Relaxed structures from a DFT study of interstitial N in GeSi3 (P-4m2)

They can include metastable forms and reference structures, such as a clean host or a free molecule. Learned potentials proposed many of the starting structures, and made any amorphous part.

A periodic cell (Ge12NSi36, charge -3), relaxed in r2SCAN:
49
Lattice="-3.8855 -7.7711 -5.4926 3.8855 -7.7711 5.4926 -7.7711 3.8855 5.4926" pbc="T T T"
Si -3.877 -6.186 -3.85
N -3.856 -7.78 -2.75
Si -5.918 -5.747 -2.757
Si -5.433 -7.771 -1.671
Si -2.279 -7.777 -1.651
Si -1.875 -11.717 -1.381
Si -5.857 -3.862 -1.383
Si -1.875 -3.829 -1.363
Ge -7.583 -7.782 -0.147
Ge -0.18 -7.763 -0.091
Ge -3.874 -11.63 -0.028
Ge -7.796 -3.893 0.045
Ge -3.879 -3.917 -0.014
Ge 0.003 -11.837 0.132
Ge -3.863 -7.755 0.148
Ge 0.031 -3.715 0.117
Si -0.023 -9.732 1.324
Si 0.001 -5.809 1.324
Si -3.88 -9.726 1.446
Si -7.72 -5.903 1.369
Si -3.926 -1.976 1.387
Si -7.744 -1.912 1.405
Si -3.869 -5.806 1.477
Si 0.028 -1.612 1.643
Si -5.843 -9.707 2.747
Si 1.882 -9.734 2.721
Si -2.021 -2.027 2.733
Si -1.92 -9.717 2.751
Si -9.602 -5.936 2.757
Si -5.827 -5.818 2.784
Si -1.89 -5.811 2.751
Si -5.827 -1.927 2.768
Si -9.63 -1.833 2.771
Si 1.92 -7.773 4.002
Si -5.824 -11.666 4.052
Si -5.878 -7.771 4.117
Si -1.931 -7.762 4.064
Si -5.889 -3.875 4.122
Si -1.968 -3.907 4.11
Si -5.816 0.002 4.136
Ge -3.882 -7.761 5.468
Ge 0.012 -7.78 5.481
Ge -3.917 -3.887 5.511
Si -3.915 -5.835 6.906
Si -0.044 -5.81 6.859
Si -3.891 -1.897 6.854
Si -1.956 -5.854 8.234
Si -5.85 -1.936 8.194
Ge -3.917 -3.908 10.851

A periodic cell (Ge12NSi36, charge -1), relaxed in r2SCAN:
49
Lattice="-3.8855 -7.7711 -5.4926 3.8855 -7.7711 5.4926 -7.7711 3.8855 5.4926" pbc="T T T"
Si -5.796 -5.829 -2.8
N -1.973 -7.573 -2.578
Si -1.953 -11.576 -1.603
Si -1.914 -4.092 -1.471
Si -5.801 -3.898 -1.456
Si -5.802 -7.769 -1.43
Si -1.953 -8.175 -0.949
Ge -3.831 -11.632 -0.067
Ge -7.741 -3.871 -0.067
Ge -3.856 -3.912 -0.043
Ge -3.98 -7.768 0.15
Ge 0.071 -7.755 0.146
Si -0.057 -13.525 1.227
Si -7.718 -1.878 1.255
Si -0.028 -1.94 1.348
Si -3.918 -9.762 1.439
Si 0.047 -9.763 1.408
Si -7.78 -5.794 1.355
Si -3.911 -5.778 1.442
Si 0.052 -5.774 1.427
Si -3.877 -1.96 1.364
Si -9.725 -2.022 2.442
Si -9.74 -5.571 2.641
Si -5.862 -9.748 2.747
Si -1.922 -9.725 2.715
Si -5.868 -5.801 2.74
Si -1.916 -5.792 2.719
Si -1.937 -1.953 2.727
Si -5.841 -1.945 2.695
Si 1.938 -7.865 4.011
Si -5.844 -7.766 4.036
Si -1.904 -7.755 4.014
Si -5.818 -0.001 4.028
Si -5.849 -11.684 4.071
Si -5.878 -3.87 4.078
Si -1.94 -3.881 4.084
Ge 3.839 -7.779 5.445
Ge -7.839 -7.696 5.361
Ge -3.854 -7.718 5.379
Ge -7.754 -0.018 5.448
Ge 0.017 -7.782 5.456
Ge -3.908 -3.874 5.465
Ge -3.886 0.021 5.461
Si -3.885 -5.835 6.847
Si 0.031 -5.814 6.83
Si -3.901 -1.939 6.864
Si -5.803 -5.98 8.236
Si -1.924 -5.828 8.179
Si -5.804 -1.987 8.266

A periodic cell (Ge12NSi36, charge +1), relaxed in r2SCAN:
49
Lattice="-3.8855 -7.7711 -5.4926 3.8855 -7.7711 5.4926 -7.7711 3.8855 5.4926" pbc="T T T"
Si -5.805 -5.83 -2.813
N -1.967 -7.776 -2.527
Si -1.951 -11.4 -1.462
Si -5.803 -7.782 -1.49
Si -1.936 -4.145 -1.472
Si -5.788 -3.907 -1.469
Si -1.94 -7.775 -0.808
Ge -7.735 -3.896 -0.113
Ge -3.878 -11.611 -0.03
Ge -3.864 -3.932 -0.044
Ge -4.049 -7.774 0.156
Si -0.061 -13.59 1.244
Si -7.722 -5.836 1.271
Si -3.864 -1.968 1.339
Si -0.076 -1.986 1.257
Si -7.713 -1.95 1.268
Si 0.035 -9.764 1.447
Si -3.916 -9.761 1.472
Si -3.916 -5.777 1.464
Si 0.03 -5.749 1.465
Si -9.732 -5.593 2.437
Si -9.721 -2.186 2.437
Si -1.928 -9.71 2.739
Si -5.875 -5.815 2.745
Si -5.821 -1.953 2.673
Si -1.933 -1.97 2.698
Si -5.872 -9.724 2.755
Si -1.939 -5.807 2.755
Si -5.84 -11.684 4.043
Si 1.928 -7.776 4.021
Si -5.812 -0.014 4.002
Si -5.844 -7.764 4.056
Si -1.925 -7.763 4.057
Si -5.84 -3.864 4.051
Si -1.954 -3.868 4.09
Ge -3.881 -7.754 5.425
Ge -7.792 -7.702 5.428
Ge -7.761 -0.072 5.396
Ge -3.866 -0.022 5.405
Ge 0.015 -7.775 5.456
Ge -3.915 -3.882 5.484
Ge -7.601 -3.864 5.666
Si 0.024 -5.818 6.83
Si -3.888 -5.847 6.855
Si -3.895 -1.922 6.858
Si -5.797 -5.946 8.242
Si -1.93 -5.831 8.171
Si -5.801 -1.823 8.249
Ge -3.923 -3.905 10.89

A periodic cell (Ge12NSi36, charge -2, atomic moments summing to 0.5 μB), relaxed in r2SCAN:
49
Lattice="-3.8855 -7.7711 -5.4926 3.8855 -7.7711 5.4926 -7.7711 3.8855 5.4926" pbc="T T T"
Si -3.875 -6.222 -3.823
N -3.852 -7.795 -2.776
Si -5.917 -5.746 -2.747
Si -5.459 -7.777 -1.662
Si -2.266 -7.781 -1.645
Si -1.889 -11.73 -1.375
Si -5.859 -3.86 -1.378
Si -1.909 -3.815 -1.362
Ge -7.579 -7.784 -0.142
Ge -0.18 -7.759 -0.108
Ge -3.879 -11.629 -0.021
Ge -7.796 -3.889 0.046
Ge -3.895 -3.909 -0.001
Ge 0.004 -11.809 0.104
Ge -3.866 -7.748 0.133
Ge 0.027 -3.759 0.062
Si -0.028 -9.727 1.344
Si -3.878 -9.72 1.437
Si -7.717 -5.9 1.366
Si -0.008 -5.807 1.357
Si -3.929 -1.966 1.395
Si -7.746 -1.911 1.406
Si -3.877 -5.806 1.475
Si 0.027 -1.581 1.676
Si -5.837 -9.701 2.737
Si 1.889 -9.728 2.712
Si -2.03 -2.042 2.743
Si -1.927 -9.713 2.757
Si -9.59 -5.947 2.759
Si -5.833 -5.814 2.785
Si -1.907 -5.815 2.761
Si -5.834 -1.931 2.771
Si -9.624 -1.832 2.778
Si -5.804 -11.665 4.037
Si 1.912 -7.775 3.997
Si -5.864 -7.777 4.113
Si -1.927 -7.765 4.074
Si -5.884 -3.874 4.128
Si -1.973 -3.914 4.124
Si -5.795 0.014 4.128
Ge -3.877 -7.76 5.47
Ge 0.017 -7.779 5.483
Ge -3.92 -3.886 5.519
Si -3.91 -5.836 6.904
Si -0.032 -5.812 6.855
Si -3.885 -1.897 6.855
Si -1.946 -5.85 8.221
Si -5.839 -1.936 8.192
Ge -3.904 -3.903 10.808

A periodic cell (Ge12NSi36, atomic moments summing to 0.4 μB), relaxed in r2SCAN:
49
Lattice="-3.8855 -7.7711 -5.4926 3.8855 -7.7711 5.4926 -7.7711 3.8855 5.4926" pbc="T T T"
Si -5.798 -5.83 -2.813
N -1.98 -7.703 -2.521
Si -1.95 -11.392 -1.5
Si -5.791 -7.773 -1.461
Si -1.924 -4.122 -1.483
Si -5.783 -3.899 -1.474
Si -1.946 -8.166 -0.847
Ge -7.727 -3.879 -0.109
Ge -3.864 -11.6 -0.036
Ge -3.853 -3.921 -0.047
Ge -4.016 -7.783 0.165
Si -0.052 -13.566 1.236
Si -7.733 -5.814 1.284
Si -3.865 -1.963 1.348
Si -0.073 -1.968 1.276
Si -7.72 -1.928 1.266
Si 0.062 -9.755 1.445
Si -3.911 -5.78 1.443
Si 0.032 -5.761 1.44
Si -3.937 -9.754 1.48
Si -9.736 -5.54 2.464
Si -9.721 -2.129 2.461
Si -1.922 -9.712 2.725
Si -5.869 -5.807 2.737
Si -1.934 -5.798 2.739
Si -5.828 -1.954 2.68
Si -1.934 -1.96 2.715
Si -5.881 -9.736 2.769
Si -1.921 -7.758 4.04
Si 1.927 -7.791 4.004
Si -5.809 -0.009 4.007
Si -5.848 -11.688 4.06
Si -5.844 -7.759 4.05
Si -5.861 -3.868 4.066
Si -1.95 -3.872 4.089
Ge -7.803 -7.687 5.413
Ge -3.872 -7.742 5.412
Ge -7.758 -0.055 5.406
Ge -3.869 -0.009 5.421
Ge 0.015 -7.777 5.453
Ge -3.916 -3.874 5.478
Ge -7.649 -3.874 5.66
Si -3.887 -5.839 6.85
Si 0.031 -5.813 6.821
Si -3.903 -1.923 6.867
Si -1.926 -5.827 8.17
Si -5.789 -5.957 8.253
Si -5.811 -1.853 8.258
Ge -3.937 -3.897 10.905

A periodic cell (Ge12NSi36, charge +1), relaxed in r2SCAN:
49
Lattice="-3.8855 -7.7711 -5.4926 3.8855 -7.7711 5.4926 -7.7711 3.8855 5.4926" pbc="T T T"
N -3.855 -7.772 -4.354
Si -3.863 -6.098 -3.84
Si -5.874 -5.824 -2.673
Si -1.882 -9.73 -2.649
Si -1.92 -11.727 -1.397
Si -1.905 -7.755 -1.373
Si -5.844 -3.869 -1.373
Si -1.947 -3.82 -1.365
Si -5.867 -7.766 -1.349
Ge 0.01 -7.774 0.014
Ge -3.873 -7.74 -0.018
Ge -7.787 -3.875 0.04
Ge -3.898 -3.874 0.029
Ge -0.001 -3.609 0.012
Si -0.028 -9.848 1.326
Si -3.833 -9.704 1.326
Si -0.033 -5.71 1.328
Si -7.792 -5.829 1.415
Si -3.896 -5.828 1.412
Si -7.776 -1.911 1.395
Si -3.891 -1.939 1.421
Si 0.01 -1.678 1.65
Si -5.785 -9.665 2.612
Si -1.93 -9.74 2.722
Si -1.935 -5.809 2.725
Si -5.85 -5.839 2.753
Si -9.635 -1.898 2.831
Si -5.847 -1.92 2.754
Si -1.998 -1.941 2.822
Si 1.744 -7.793 3.843
Si -5.632 -11.649 3.867
Si -1.91 -7.776 4.035
Si -5.832 -7.816 4.06
Si -5.843 -3.884 4.073
Si -1.947 -3.904 4.099
Si -5.845 0.044 4.077
Ge -3.869 -7.788 5.431
Ge -7.758 -8.058 5.491
Ge 0.007 -7.8 5.479
Ge -3.901 -3.896 5.47
Ge 0.018 -3.898 5.465
Ge -3.925 0.022 5.504
Si -3.886 -5.852 6.83
Si 0.052 -5.844 6.837
Si -3.896 -1.948 6.844
Si -5.862 -5.915 8.116
Si -1.904 -5.88 8.122
Si -5.869 -1.89 8.129
Ge -3.888 -3.869 10.252

A periodic cell (Ge12NSi36, atomic moments summing to 0.4 μB), relaxed in r2SCAN:
49
Lattice="-3.8855 -7.7711 -5.4926 3.8855 -7.7711 5.4926 -7.7711 3.8855 5.4926" pbc="T T T"
Si -1.953 -9.724 -2.737
Si -5.798 -5.798 -2.731
Si -5.804 -7.751 -1.389
Si -1.921 -7.75 -1.447
Si -5.808 -3.859 -1.402
Si -1.93 -3.879 -1.421
Si -1.974 -11.627 -1.342
Ge -0.01 -7.791 -0.007
Ge -3.828 -7.646 -0.03
Ge -7.77 -3.896 -0.014
Ge -0.009 -3.919 0.018
Ge -3.86 -3.797 -0.004
Ge -0.056 -0.067 0.07
Ge -3.955 -11.46 0.213
Si 0.089 -9.785 1.307
Si 0.019 -13.609 1.371
Si -0.059 -5.855 1.415
Si -7.793 -5.85 1.383
Si -3.861 -5.72 1.391
Si -0.033 -2 1.448
Si -7.764 -1.943 1.367
Si -3.873 -1.879 1.419
Si -3.796 -9.387 1.577
Si -6.088 -10.356 2.5
N -5.065 -8.966 2.746
Si -5.83 -5.787 2.679
Si -5.836 -1.978 2.731
Si -9.694 -1.927 2.717
Si -1.802 -9.692 2.751
Si -1.954 -5.783 2.797
Si 1.835 -5.811 2.798
Si -1.952 -1.944 2.797
Si -5.567 -7.741 3.915
Si -5.87 -3.914 4.048
Si 1.938 -7.776 4.093
Si -1.86 -7.744 4.102
Si -5.836 -0.095 4.106
Si -5.895 -11.876 4.196
Si -1.949 -3.845 4.176
Ge -7.634 -7.862 5.334
Ge -3.805 -7.756 5.501
Ge 0.038 -7.684 5.54
Ge -3.966 -3.946 5.46
Ge -3.877 -0.033 5.501
Si -4.097 -2.016 6.841
Si -3.853 -5.84 6.911
Si 0.005 -5.746 6.958
Si -5.802 -5.834 8.224
Si -1.937 -5.943 8.28

A periodic cell (Ge12NSi36, charge -1), relaxed in r2SCAN:
49
Lattice="-3.8855 -7.7711 -5.4926 3.8855 -7.7711 5.4926 -7.7711 3.8855 5.4926" pbc="T T T"
Si -1.978 -9.777 -2.789
Si -5.844 -5.809 -2.753
Si -1.974 -11.704 -1.458
Si -1.932 -4.072 -1.466
Si -1.95 -7.881 -1.437
Si -5.84 -7.777 -1.447
Si -5.838 -3.884 -1.429
Ge -3.872 -3.873 -0.063
Ge -3.897 -7.773 -0.034
Ge -7.801 -3.921 -0.05
Ge 0.022 -15.383 0.097
Si -0.003 -9.776 1.302
Si -3.899 -5.812 1.349
Si -7.777 -1.989 1.345
Si -3.873 -1.911 1.33
Si -0.021 -1.911 1.325
Si -3.886 -9.707 1.37
Si -7.796 -5.863 1.359
Si -0.015 -5.83 1.35
Si 0.042 -13.515 1.482
Si -5.85 -9.735 2.692
Si -1.913 -9.734 2.686
Si -5.844 -5.842 2.7
Si -1.955 -5.83 2.701
Si 1.914 -5.845 2.705
Si -5.824 -1.95 2.678
Si -1.943 -1.942 2.695
Si -9.678 -2.077 2.757
N 2.103 -9.136 3.908
Si -5.844 -7.801 4.02
Si -1.913 -7.79 4.016
Si -5.85 -3.888 4.027
Si -1.957 -3.884 4.042
Si -5.854 -0.016 4.044
Si -5.903 -11.63 4.09
Si 1.938 -7.549 4.314
Ge -7.792 -7.81 5.417
Ge -3.862 -7.848 5.38
Ge -3.908 -3.923 5.442
Ge -7.801 0.005 5.445
Ge -3.904 -0.032 5.446
Ge -7.779 -3.906 5.46
Ge -0.022 -3.875 5.467
Ge -0.066 -7.643 5.558
Si -3.879 -5.922 6.762
Si -3.915 -1.981 6.847
Si -0.081 -5.747 6.96
Si -5.81 -6.182 8.055
Si -2.032 -5.805 8.255

A periodic cell (Ge12NSi36, charge -1), relaxed in r2SCAN:
49
Lattice="-3.8855 -7.7711 -5.4926 3.8855 -7.7711 5.4926 -7.7711 3.8855 5.4926" pbc="T T T"
Si -1.953 -9.705 -2.759
Si -5.783 -5.838 -2.773
Si -1.942 -5.824 -2.74
Si -5.787 -7.779 -1.462
Si -1.964 -7.781 -1.448
Si -5.818 -3.908 -1.41
Si -1.84 -11.519 -1.332
Si -1.892 -3.915 -1.347
Ge -0.049 -7.916 -0.052
Ge -7.711 -7.755 -0.059
Ge -3.881 -7.812 -0.006
Ge -7.785 -3.898 -0.007
Ge -3.877 -3.917 0.008
Ge -0.135 -0.12 -0.043
Ge 0.051 -4.063 0.121
Si 0.024 -13.692 1.363
Si -3.809 -9.759 1.395
Si 0.076 -9.789 1.439
Si -3.949 -5.868 1.389
Si -7.78 -5.84 1.391
Si 0.014 -2.059 1.418
Si -7.768 -1.966 1.413
Si -3.873 -1.971 1.399
Si -0.151 -6.118 1.461
N 1.057 -6.551 2.617
Si -1.928 -1.988 2.746
Si -5.719 -9.73 2.752
Si -1.883 -9.738 2.751
Si -2.062 -5.875 2.765
Si -5.856 -5.837 2.756
Si -5.816 -1.961 2.753
Si 1.789 -7.655 3.884
Si -5.875 -11.672 4.108
Si -5.809 -7.783 4.087
Si -1.961 -7.803 4.113
Si -5.828 -3.897 4.108
Si -1.943 -3.92 4.092
Si -5.827 -0.034 4.113
Ge -7.703 -7.813 5.549
Ge -3.885 -7.793 5.516
Ge 0.006 -7.798 5.492
Ge -3.873 -3.896 5.532
Ge 0.037 -3.933 5.479
Si -3.688 -1.884 6.83
Si -3.866 -5.85 6.92
Si 0.016 -5.866 6.902
Si -5.783 -5.841 8.289
Si -1.926 -5.846 8.266
Si -5.262 -1.773 8.48

A periodic cell (Ge12NSi36, charge -1), relaxed in r2SCAN:
49
Lattice="-3.8855 -7.7711 -5.4926 3.8855 -7.7711 5.4926 -7.7711 3.8855 5.4926" pbc="T T T"
Si -5.821 -5.819 -2.752
Si -1.949 -5.858 -2.744
Si -1.899 -11.719 -1.467
Si -5.815 -7.768 -1.405
Si -1.969 -7.809 -1.402
Si -5.812 -3.876 -1.419
Si -1.934 -3.902 -1.419
Ge -3.769 -11.494 0.03
Ge -3.897 -7.765 0.036
Ge -0.017 -7.8 -0.007
Ge -7.761 -3.879 -0.014
Ge 0 -3.921 0.008
Ge -3.869 -3.842 -0.007
Ge -0.045 -0.066 0.058
Si 0.005 -9.782 1.335
Si 0.011 -13.612 1.373
Si -0.047 -5.869 1.406
Si -7.775 -5.826 1.387
Si -3.885 -5.776 1.384
Si -0.027 -2.001 1.441
Si -7.775 -1.941 1.399
Si -3.873 -1.906 1.402
Si -4.021 -9.551 1.637
Si -5.99 -10.21 2.545
Si -1.933 -9.715 2.736
Si 1.927 -9.734 2.735
Si -9.709 -5.865 2.739
Si 1.904 -5.879 2.712
Si -5.828 -5.709 2.714
Si -5.827 -1.929 2.741
Si -1.963 -5.816 2.771
Si -1.952 -1.971 2.782
N -5.103 -8.761 2.907
Si -1.903 -7.771 4.103
Si 1.937 -7.796 4.085
Si -5.59 -7.586 4.055
Si -1.873 -3.896 4.129
Si -5.848 -3.849 4.072
Si -5.817 -0.025 4.091
Si -5.882 -11.798 4.179
Ge -7.655 -7.84 5.361
Ge -3.889 -3.951 5.43
Ge 0.02 -7.712 5.518
Ge -3.871 -0.028 5.509
Ge -3.797 -7.711 5.578
Si -4.005 -2.046 6.817
Si 0.019 -5.738 6.877
Si -3.854 -5.794 6.952
Si -1.904 -5.863 8.266

A periodic cell (Ge24NSi72, charge -1), relaxed in r2SCAN:
97
Lattice="7.7711 0 -10.9852 3.8855 11.6566 -5.4926 7.7711 3.8855 10.9852" pbc="T T T"
Si 9.717 5.833 -13.72
Si 9.718 7.771 -12.38
Si 9.715 11.641 -12.405
Si 13.62 11.638 -12.411
Ge 7.774 3.876 -10.988
Ge 11.665 7.772 -10.976
Ge 11.681 11.603 -11.036
Si 7.786 1.937 -9.576
Si 7.77 5.813 -9.575
Si 7.76 9.674 -9.584
Si 11.66 9.694 -9.581
Si 15.524 13.626 -9.551
Si 11.622 5.901 -9.48
Si 9.745 1.917 -8.257
Si 9.707 9.533 -8.258
Si 5.838 1.943 -8.237
Si 5.826 5.822 -8.236
Si 9.684 5.791 -8.185
Si 5.823 9.706 -8.229
Si 13.597 9.727 -8.226
Si 9.702 11.438 -6.972
Si 9.71 3.841 -6.891
Si 5.836 3.884 -6.886
Si 9.69 7.684 -6.853
Si 5.832 7.761 -6.886
Si 13.594 7.801 -6.854
Si 5.839 11.654 -6.89
Si 13.575 11.667 -6.888
Ge 7.774 3.868 -5.478
Ge 11.648 3.898 -5.479
Ge 3.889 7.763 -5.481
Ge 7.76 7.765 -5.46
Ge 11.642 7.786 -5.465
Ge 3.896 11.65 -5.485
Ge 7.805 11.66 -5.524
Ge 11.603 11.676 -5.531
Ge 15.525 11.664 -5.492
Ge 3.923 3.892 -5.439
Si 7.786 1.868 -4.164
Si 3.877 1.884 -4.131
Si 7.763 5.817 -4.064
Si 11.661 5.839 -4.069
Si 3.893 9.705 -4.081
Si 7.775 9.728 -4.091
Si 11.649 9.748 -4.088
Si 15.542 9.727 -4.076
Si 11.622 13.639 -4.135
Si 15.526 13.602 -4.089
Si 3.909 5.838 -4.049
Si 5.848 1.61 -2.887
Si 13.558 13.593 -2.778
Si 17.479 13.589 -2.755
Si 1.97 1.946 -2.733
Si 9.672 1.955 -2.735
Si 9.713 5.841 -2.731
Si 13.606 5.829 -2.729
Si 5.839 5.869 -2.7
Si 5.847 9.714 -2.747
Si 9.712 9.739 -2.736
Si 13.59 9.722 -2.742
N 5.998 2.546 -1.544
Si 1.964 3.898 -1.384
Si 9.672 3.91 -1.38
Si 13.598 3.89 -1.381
Si 5.846 7.799 -1.381
Si 9.713 7.791 -1.395
Si 13.594 7.778 -1.397
Si 9.705 11.685 -1.394
Si 13.59 11.664 -1.408
Si 5.852 4.127 -1.119
Ge 11.636 3.891 0.001
Ge 7.786 7.805 0.033
Ge 11.654 7.776 0.012
Ge 15.532 11.635 -0.008
Ge 7.764 11.689 0.018
Ge 11.652 11.666 0.005
Ge 15.533 15.493 -0.029
Ge 3.84 4.012 0.104
Ge 7.831 4.057 0.15
Si 3.911 1.971 1.366
Si 11.658 5.833 1.419
Si 7.773 9.747 1.42
Si 11.652 9.722 1.411
Si 11.651 13.608 1.41
Si 7.832 5.944 1.542
Si 5.828 1.967 2.745
Si 5.832 5.866 2.802
Si 9.766 5.881 2.837
Si 9.715 9.727 2.765
Si 9.71 13.608 2.763
Si 5.827 3.899 4.11
Si 9.708 3.866 4.077
Si 9.712 11.665 4.107
Si 9.759 7.816 4.157
Ge 7.779 3.901 5.504
Ge 7.781 7.785 5.516
Si 7.787 5.841 6.921

A periodic cell (Ge24NSi72, charge +1), relaxed in r2SCAN:
97
Lattice="7.7711 0 -10.9852 3.8855 11.6566 -5.4926 7.7711 3.8855 10.9852" pbc="T T T"
Si 9.712 5.839 -13.728
Si 9.715 9.713 -13.727
Si 9.71 7.777 -12.381
Si 9.709 11.661 -12.396
Si 13.593 11.659 -11.73
Ge 7.771 7.767 -10.975
Ge 11.658 7.802 -10.986
Ge 11.477 11.662 -10.77
Si 7.712 1.958 -9.655
Si 7.771 5.81 -9.583
Si 11.664 5.836 -9.581
Si 7.772 9.711 -9.582
Si 11.627 9.657 -9.48
Si 15.558 13.647 -9.482
Si 9.71 1.712 -8.478
Si 5.829 1.952 -8.235
Si 9.717 5.703 -8.246
Si 5.831 5.825 -8.24
Si 9.679 9.656 -8.194
Si 13.594 9.708 -8.179
Si 9.709 3.658 -6.92
Si 5.828 3.887 -6.889
Si 9.703 7.674 -6.89
Si 5.824 7.771 -6.908
Si 13.595 7.76 -6.854
Si 5.825 11.657 -6.913
Si 9.724 11.658 -6.915
Si 13.598 11.658 -6.853
Ge 3.884 0.005 -5.488
Ge 11.639 3.847 -5.498
Ge 3.907 3.885 -5.458
Ge 7.773 3.86 -5.492
Ge 7.765 7.735 -5.511
Ge 11.634 7.762 -5.481
Ge 7.793 11.658 -5.542
Ge 11.64 11.662 -5.482
Ge 15.548 11.662 -5.468
Si 3.827 9.716 -4.161
Si 7.823 9.704 -4.163
Si 3.891 1.942 -4.071
Si 3.889 5.845 -4.074
Si 7.774 5.824 -4.086
Si 11.626 5.809 -4.103
Si 11.641 9.717 -4.088
Si 15.536 9.716 -4.077
Si 11.649 13.601 -4.075
Si 15.537 13.609 -4.075
Si 7.744 2.007 -3.984
Si 5.823 9.955 -2.982
Si 13.571 5.831 -2.766
Si 5.8 2.006 -2.69
Si 9.709 1.952 -2.683
Si 9.705 5.829 -2.732
Si 5.833 5.957 -2.74
Si 9.702 9.708 -2.74
Si 13.584 9.72 -2.749
Si 13.595 13.602 -2.733
N 5.814 11.663 -2.448
Si 1.936 3.89 -1.416
Si 9.703 3.906 -1.364
Si 13.578 3.907 -1.414
Si 5.824 3.988 -1.385
Si 9.702 7.774 -1.391
Si 13.57 7.774 -1.423
Si 5.826 8.005 -1.421
Si 9.715 11.656 -1.407
Si 13.595 11.653 -1.395
Ge 3.878 3.925 -0.019
Ge 7.755 3.903 0.027
Ge 11.657 3.895 0.017
Ge 15.514 3.897 -0.049
Ge 7.755 7.806 0.004
Ge 11.648 7.768 0.007
Ge 15.52 7.792 -0.041
Ge 11.654 11.653 0.011
Ge 7.937 11.647 0.207
Si 3.941 1.956 1.33
Si 11.648 5.832 1.418
Si 7.755 5.852 1.413
Si 11.655 9.706 1.41
Si 11.65 13.602 1.404
Si 7.797 9.656 1.516
Si 13.597 13.598 2.736
Si 5.819 1.95 2.756
Si 5.821 5.836 2.765
Si 9.706 5.845 2.759
Si 9.749 9.692 2.803
Si 9.738 13.609 2.787
Si 5.821 3.886 4.1
Si 9.708 3.893 4.091
Si 9.733 7.76 4.137
Si 9.708 11.653 4.104
Ge 7.768 3.887 5.495
Ge 7.777 7.77 5.517
Ge 11.654 11.639 5.476
Si 7.757 5.822 6.902
Si 9.706 5.831 8.234

A periodic cell (Ge24NSi72, atomic moments summing to 0.4 μB), relaxed in r2SCAN:
97
Lattice="7.7711 0 -10.9852 3.8855 11.6566 -5.4926 7.7711 3.8855 10.9852" pbc="T T T"
Si 9.713 5.841 -13.727
Si 9.731 7.782 -12.387
Si 13.583 11.635 -12.406
Si 9.701 11.662 -12.398
Ge 7.786 7.792 -10.984
Ge 11.674 7.775 -10.98
Ge 11.646 11.65 -10.994
Ge 7.845 3.928 -10.945
Si 7.75 1.932 -9.625
Si 11.681 5.843 -9.563
Si 7.802 5.864 -9.565
Si 7.779 9.729 -9.58
Si 11.664 9.715 -9.579
Si 15.52 13.558 -9.601
Si 9.684 1.905 -8.283
Si 9.735 5.836 -8.226
Si 5.831 9.721 -8.244
Si 9.721 9.711 -8.232
Si 13.607 9.703 -8.234
Si 13.59 13.579 -8.247
Si 9.651 3.843 -6.958
Si 5.821 3.885 -6.92
Si 5.825 7.768 -6.916
Si 9.728 7.771 -6.877
Si 13.61 7.766 -6.88
Si 13.596 11.647 -6.894
Si 5.833 11.666 -6.904
Si 9.715 11.655 -6.892
Ge 11.57 3.807 -5.568
Ge 7.747 3.872 -5.51
Ge 7.764 7.764 -5.501
Ge 11.671 7.755 -5.468
Ge 11.655 11.647 -5.482
Ge 7.773 11.662 -5.483
Ge 15.557 11.681 -5.519
Si 11.439 5.736 -4.185
Si 7.771 1.934 -4.1
Si 3.921 1.952 -4.098
Si 3.863 5.828 -4.101
Si 7.701 5.813 -4.108
Si 3.872 9.712 -4.114
Si 7.769 9.707 -4.095
Si 11.665 9.705 -4.075
Si 15.559 9.773 -4.113
Si 11.648 13.589 -4.069
Si 15.508 13.586 -4.049
Si 13.311 5.231 -2.974
Si 5.788 5.818 -2.752
Si 5.817 9.697 -2.764
Si 13.626 9.811 -2.77
Si 17.48 13.606 -2.75
Si 5.845 1.941 -2.744
Si 2.032 1.982 -2.704
Si 9.606 5.801 -2.749
N 14.344 6.603 -2.727
Si 9.714 9.706 -2.749
Si 13.569 13.631 -2.698
Si 13.87 7.834 -1.558
Si 2.01 3.918 -1.363
Si 5.841 3.882 -1.401
Si 9.691 3.859 -1.406
Si 9.746 7.748 -1.429
Si 5.839 7.759 -1.413
Si 9.712 11.649 -1.398
Si 13.599 11.7 -1.378
Si 13.518 3.654 -1.335
Ge 11.806 7.693 -0.173
Ge 11.596 3.843 0.044
Ge 3.933 3.902 0.033
Ge 7.767 3.867 0.011
Ge 7.796 7.746 -0.015
Ge 7.754 11.62 -0.016
Ge 11.656 11.686 0.004
Si 11.714 9.666 1.301
Si 3.895 1.948 1.42
Si 7.778 5.815 1.405
Si 11.673 5.83 1.361
Si 7.777 9.68 1.392
Si 11.643 13.641 1.422
Si 9.73 5.819 2.728
Si 13.595 5.827 2.725
Si 9.761 9.644 2.675
Si 13.607 9.711 2.719
Si 9.692 13.475 2.729
Si 5.833 1.956 2.785
Si 5.844 5.83 2.765
Si 5.823 3.91 4.14
Si 9.66 3.933 4.145
Si 9.74 7.754 4.055
Si 9.729 11.561 4.051
Ge 11.646 3.898 5.489
Ge 7.811 7.85 5.451
Ge 11.662 7.774 5.478
Ge 11.655 11.649 5.473
Ge 7.693 4.055 5.664
Si 7.816 6.13 7.081
Ge 7.752 3.88 10.944
